Relaxed structures from a DFT study of the reaction Cl* + H* → HCl (ligand's removal by adsorbed hydrogen; following HCl → Cl* + H*) on bare Ru(0001)

They can include metastable forms and reference structures, such as a clean host or a free molecule. Learned potentials proposed many of the starting structures, and made any amorphous part.

A slab (Ru64), relaxed in r2SCAN+rVV10 with the first 32 atoms held:
64
Lattice="10.788 0 0 -5.394 9.3427 0 0 0 20" pbc="T T F"
Ru 0 1.557 6
Ru 2.697 1.557 6
Ru 5.394 1.557 6
Ru 8.091 1.557 6
Ru -1.348 3.893 6
Ru 1.349 3.893 6
Ru 4.046 3.893 6
Ru 6.743 3.893 6
Ru -2.697 6.229 6
Ru 0 6.229 6
Ru 2.697 6.229 6
Ru 5.394 6.229 6
Ru -4.045 8.564 6
Ru -1.348 8.564 6
Ru 1.349 8.564 6
Ru 4.046 8.564 6
Ru 1.349 0.779 8.126
Ru 4.045 0.779 8.126
Ru 6.743 0.779 8.126
Ru 9.44 0.779 8.126
Ru 0 3.114 8.126
Ru 2.697 3.114 8.126
Ru 5.394 3.114 8.126
Ru 8.091 3.114 8.126
Ru -1.348 5.45 8.126
Ru 1.349 5.45 8.126
Ru 4.046 5.45 8.126
Ru 6.743 5.45 8.126
Ru -2.697 7.786 8.126
Ru 0 7.786 8.126
Ru 2.697 7.786 8.126
Ru 5.394 7.786 8.126
Ru -0.002 1.559 10.254
Ru 2.695 1.558 10.254
Ru 5.392 1.559 10.254
Ru 8.089 1.559 10.254
Ru -1.351 3.894 10.254
Ru 1.346 3.894 10.254
Ru 4.043 3.894 10.254
Ru 6.74 3.894 10.254
Ru -2.699 6.23 10.254
Ru -0.002 6.229 10.254
Ru 2.695 6.23 10.254
Ru 5.391 6.23 10.254
Ru -4.048 8.565 10.254
Ru -1.351 8.566 10.254
Ru 1.346 8.565 10.254
Ru 4.043 8.566 10.254
Ru 1.346 0.782 12.304
Ru 4.042 0.779 12.303
Ru 6.739 0.781 12.304
Ru 9.435 0.781 12.304
Ru -0.003 3.116 12.304
Ru 2.692 3.116 12.304
Ru 5.392 3.116 12.304
Ru 8.087 3.115 12.304
Ru -1.351 5.452 12.304
Ru 1.345 5.451 12.304
Ru 4.043 5.453 12.304
Ru 6.738 5.453 12.304
Ru -2.7 7.788 12.304
Ru -0.004 7.788 12.303
Ru 2.694 7.788 12.304
Ru 5.391 7.786 12.304

A slab (ClHRu64), relaxed in r2SCAN+rVV10 with the first 32 atoms held:
66
Lattice="10.788 0 0 -5.394 9.3427 0 0 0 20" pbc="T T F"
Ru 0 1.557 6
Ru 2.697 1.557 6
Ru 5.394 1.557 6
Ru 8.091 1.557 6
Ru -1.348 3.893 6
Ru 1.349 3.893 6
Ru 4.046 3.893 6
Ru 6.743 3.893 6
Ru -2.697 6.229 6
Ru 0 6.229 6
Ru 2.697 6.229 6
Ru 5.394 6.229 6
Ru -4.045 8.564 6
Ru -1.348 8.564 6
Ru 1.349 8.564 6
Ru 4.046 8.564 6
Ru 1.349 0.779 8.126
Ru 4.045 0.779 8.126
Ru 6.743 0.779 8.126
Ru 9.44 0.779 8.126
Ru 0 3.114 8.126
Ru 2.697 3.114 8.126
Ru 5.394 3.114 8.126
Ru 8.091 3.114 8.126
Ru -1.348 5.45 8.126
Ru 1.349 5.45 8.126
Ru 4.046 5.45 8.126
Ru 6.743 5.45 8.126
Ru -2.697 7.786 8.126
Ru 0 7.786 8.126
Ru 2.697 7.786 8.126
Ru 5.394 7.786 8.126
Ru 5.392 1.558 10.25
Ru 8.091 1.56 10.25
Ru -1.356 3.891 10.246
Ru 1.351 3.89 10.249
Ru 4.04 3.893 10.249
Ru 6.743 3.895 10.249
Ru -0.002 6.235 10.249
Ru 1.345 8.563 10.249
Ru -0.001 1.55 10.254
Ru 2.693 1.559 10.255
Ru -2.706 6.236 10.254
Ru 2.701 6.233 10.26
Ru 5.392 6.225 10.254
Ru -4.042 8.568 10.259
Ru -1.351 8.563 10.254
Ru 4.04 8.568 10.253
Ru 1.352 0.77 12.3
Ru 4.046 0.782 12.302
Ru 6.741 0.776 12.298
Ru 9.428 0.766 12.295
Ru -0.005 3.116 12.31
Ru 2.729 3.085 12.3
Ru 5.388 3.122 12.299
Ru 8.053 3.096 12.296
Ru 1.332 5.445 12.35
Ru 4.08 5.441 12.325
Ru -1.351 5.452 12.31
Ru 6.721 5.452 12.296
Ru -2.706 7.798 12.301
Ru -0.011 7.831 12.3
Ru 2.703 7.825 12.326
Ru 5.404 7.793 12.301
H 2.721 6.245 13.352
Cl -0.061 4.638 14.239

A slab (ClHRu64), relaxed in r2SCAN+rVV10 with the first 32 atoms held:
66
Lattice="10.788 0 0 -5.394 9.3427 0 0 0 20" pbc="T T F"
Ru 0 1.557 6
Ru 2.697 1.557 6
Ru 5.394 1.557 6
Ru 8.091 1.557 6
Ru -1.348 3.893 6
Ru 1.349 3.893 6
Ru 4.046 3.893 6
Ru 6.743 3.893 6
Ru -2.697 6.229 6
Ru 0 6.229 6
Ru 2.697 6.229 6
Ru 5.394 6.229 6
Ru -4.045 8.564 6
Ru -1.348 8.564 6
Ru 1.349 8.564 6
Ru 4.046 8.564 6
Ru 1.349 0.779 8.126
Ru 4.045 0.779 8.126
Ru 6.743 0.779 8.126
Ru 9.44 0.779 8.126
Ru 0 3.114 8.126
Ru 2.697 3.114 8.126
Ru 5.394 3.114 8.126
Ru 8.091 3.114 8.126
Ru -1.348 5.45 8.126
Ru 1.349 5.45 8.126
Ru 4.046 5.45 8.126
Ru 6.743 5.45 8.126
Ru -2.697 7.786 8.126
Ru 0 7.786 8.126
Ru 2.697 7.786 8.126
Ru 5.394 7.786 8.126
Ru -0.004 1.556 10.243
Ru 2.693 1.558 10.249
Ru 4.045 3.896 10.25
Ru 6.736 3.891 10.248
Ru -2.701 6.235 10.247
Ru 2.702 6.229 10.241
Ru 5.395 1.56 10.251
Ru 8.09 1.551 10.256
Ru -1.346 3.889 10.259
Ru 1.34 3.894 10.259
Ru 0.002 6.231 10.268
Ru 5.383 6.236 10.254
Ru -4.047 8.562 10.255
Ru -1.352 8.561 10.252
Ru 1.341 8.567 10.256
Ru 4.046 8.568 10.259
Ru 1.349 0.785 12.301
Ru 4.041 0.781 12.297
Ru 6.733 0.769 12.299
Ru 9.443 0.77 12.298
Ru 0.04 3.082 12.323
Ru 2.703 3.108 12.302
Ru 5.358 3.095 12.295
Ru 8.069 3.111 12.322
Ru -1.368 5.465 12.349
Ru 1.376 5.457 12.32
Ru 4.026 5.451 12.295
Ru 6.734 5.45 12.309
Ru -2.692 7.827 12.301
Ru 0 7.81 12.304
Ru 2.694 7.789 12.299
Ru 5.382 7.8 12.3
H 0.075 4.672 13.357
Cl 7.977 4.662 14.248

A slab (ClHRu64), relaxed in r2SCAN+rVV10 with the first 32 atoms held:
66
Lattice="10.788 0 0 -5.394 9.3427 0 0 0 20" pbc="T T F"
Ru 0 1.557 6
Ru 2.697 1.557 6
Ru 5.394 1.557 6
Ru 8.091 1.557 6
Ru -1.348 3.893 6
Ru 1.349 3.893 6
Ru 4.046 3.893 6
Ru 6.743 3.893 6
Ru -2.697 6.229 6
Ru 0 6.229 6
Ru 2.697 6.229 6
Ru 5.394 6.229 6
Ru -4.045 8.564 6
Ru -1.348 8.564 6
Ru 1.349 8.564 6
Ru 4.046 8.564 6
Ru 1.349 0.779 8.126
Ru 4.045 0.779 8.126
Ru 6.743 0.779 8.126
Ru 9.44 0.779 8.126
Ru 0 3.114 8.126
Ru 2.697 3.114 8.126
Ru 5.394 3.114 8.126
Ru 8.091 3.114 8.126
Ru -1.348 5.45 8.126
Ru 1.349 5.45 8.126
Ru 4.046 5.45 8.126
Ru 6.743 5.45 8.126
Ru -2.697 7.786 8.126
Ru 0 7.786 8.126
Ru 2.697 7.786 8.126
Ru 5.394 7.786 8.126
Ru -1.35 3.893 10.25
Ru 4.044 3.896 10.245
Ru 2.7 6.231 10.245
Ru 5.391 6.23 10.248
Ru -1.35 8.565 10.229
Ru -0.003 1.558 10.256
Ru 2.697 1.563 10.253
Ru 5.392 1.566 10.253
Ru 8.089 1.557 10.252
Ru 1.347 3.893 10.25
Ru 6.739 3.895 10.254
Ru -2.705 6.229 10.255
Ru 0.005 6.232 10.263
Ru -4.053 8.56 10.258
Ru 1.346 8.558 10.258
Ru 4.044 8.565 10.258
Ru 1.312 0.802 12.29
Ru 4.045 0.791 12.313
Ru 6.771 0.795 12.289
Ru 9.432 0.779 12.302
Ru -0.002 3.103 12.301
Ru 2.685 3.134 12.293
Ru 5.393 3.129 12.295
Ru 8.084 3.12 12.297
Ru -1.377 5.404 12.317
Ru 1.388 5.424 12.324
Ru 6.74 5.447 12.297
Ru 4.038 5.452 12.303
Ru -2.713 7.786 12.327
Ru 2.712 7.792 12.3
Ru 5.375 7.779 12.3
Ru -0.012 7.808 12.368
H 0.049 6.162 13.332
Cl -1.433 8.671 14.25

A slab (ClHRu64), relaxed in r2SCAN+rVV10 with the first 32 atoms held:
66
Lattice="10.788 0 0 -5.394 9.3427 0 0 0 20" pbc="T T F"
Ru 0 1.557 6
Ru 2.697 1.557 6
Ru 5.394 1.557 6
Ru 8.091 1.557 6
Ru -1.348 3.893 6
Ru 1.348 3.893 6
Ru 4.045 3.893 6
Ru 6.743 3.893 6
Ru -2.697 6.228 6
Ru 0 6.228 6
Ru 2.697 6.228 6
Ru 5.394 6.228 6
Ru -4.045 8.564 6
Ru -1.348 8.564 6
Ru 1.348 8.564 6
Ru 4.045 8.564 6
Ru 1.348 0.779 8.126
Ru 4.045 0.779 8.126
Ru 6.743 0.779 8.126
Ru 9.44 0.779 8.126
Ru 0 3.114 8.126
Ru 2.697 3.114 8.126
Ru 5.394 3.114 8.126
Ru 8.091 3.114 8.126
Ru -1.348 5.45 8.126
Ru 1.348 5.45 8.126
Ru 4.045 5.45 8.126
Ru 6.743 5.45 8.126
Ru -2.697 7.786 8.126
Ru 0 7.786 8.126
Ru 2.697 7.786 8.126
Ru 5.394 7.786 8.126
Ru -0.002 1.548 10.25
Ru 5.392 1.564 10.248
Ru -2.702 6.234 10.246
Ru 2.697 6.234 10.246
Ru -1.358 8.563 10.247
Ru 1.353 8.563 10.248
Ru 2.686 1.562 10.254
Ru 8.096 1.562 10.255
Ru -1.355 3.898 10.262
Ru 1.349 3.897 10.264
Ru 4.043 3.892 10.251
Ru 6.74 3.892 10.251
Ru -0.002 6.221 10.261
Ru 5.391 6.229 10.254
Ru -4.044 8.566 10.256
Ru 4.04 8.567 10.256
Ru 1.334 0.784 12.299
Ru 4.041 0.78 12.312
Ru 6.738 0.781 12.313
Ru 9.448 0.783 12.298
Ru -0.003 3.1 12.322
Ru 2.696 3.121 12.3
Ru 8.084 3.121 12.3
Ru 5.392 3.153 12.297
Ru -1.371 5.446 12.319
Ru 1.364 5.445 12.32
Ru 4.043 5.449 12.302
Ru 6.738 5.449 12.301
Ru -2.73 7.768 12.299
Ru -0.005 7.798 12.308
Ru 2.727 7.768 12.299
Ru 5.391 7.785 12.303
H 0.001 4.664 13.386
Cl 5.394 0.002 14.233

A slab (ClHRu64), relaxed in r2SCAN+rVV10 with the first 32 atoms held:
66
Lattice="10.788 0 0 -5.394 9.3427 0 0 0 22.5" pbc="T T F"
Ru 0 1.557 6
Ru 2.697 1.557 6
Ru 5.394 1.557 6
Ru 8.091 1.557 6
Ru -1.348 3.893 6
Ru 1.348 3.893 6
Ru 4.045 3.893 6
Ru 6.743 3.893 6
Ru -2.697 6.228 6
Ru 0 6.228 6
Ru 2.697 6.228 6
Ru 5.394 6.228 6
Ru -4.045 8.564 6
Ru -1.348 8.564 6
Ru 1.348 8.564 6
Ru 4.045 8.564 6
Ru 1.348 0.779 8.126
Ru 4.045 0.779 8.126
Ru 6.743 0.779 8.126
Ru 9.44 0.779 8.126
Ru 0 3.114 8.126
Ru 2.697 3.114 8.126
Ru 5.394 3.114 8.126
Ru 8.091 3.114 8.126
Ru -1.348 5.45 8.126
Ru 1.348 5.45 8.126
Ru 4.045 5.45 8.126
Ru 6.743 5.45 8.126
Ru -2.697 7.786 8.126
Ru 0 7.786 8.126
Ru 2.697 7.786 8.126
Ru 5.394 7.786 8.126
Ru -0.002 1.549 10.25
Ru 5.392 1.564 10.248
Ru -2.702 6.234 10.246
Ru 2.697 6.235 10.246
Ru -1.358 8.563 10.247
Ru 1.353 8.563 10.248
Ru 2.686 1.562 10.254
Ru 8.096 1.563 10.254
Ru -1.355 3.898 10.262
Ru 1.349 3.897 10.264
Ru 4.043 3.892 10.251
Ru 6.74 3.892 10.251
Ru -0.002 6.221 10.261
Ru 5.391 6.229 10.254
Ru -4.045 8.566 10.256
Ru 4.04 8.567 10.256
Ru 1.333 0.783 12.299
Ru 4.041 0.781 12.312
Ru 6.738 0.782 12.313
Ru 9.448 0.782 12.298
Ru -0.003 3.101 12.323
Ru 2.696 3.121 12.3
Ru 8.083 3.121 12.3
Ru 5.392 3.153 12.297
Ru -1.372 5.446 12.319
Ru 1.364 5.445 12.32
Ru 4.043 5.449 12.302
Ru 6.738 5.449 12.301
Ru -2.731 7.769 12.299
Ru -0.005 7.799 12.308
Ru 2.727 7.768 12.299
Ru 5.39 7.786 12.304
H 0.001 4.665 13.386
Cl 5.394 0 14.233
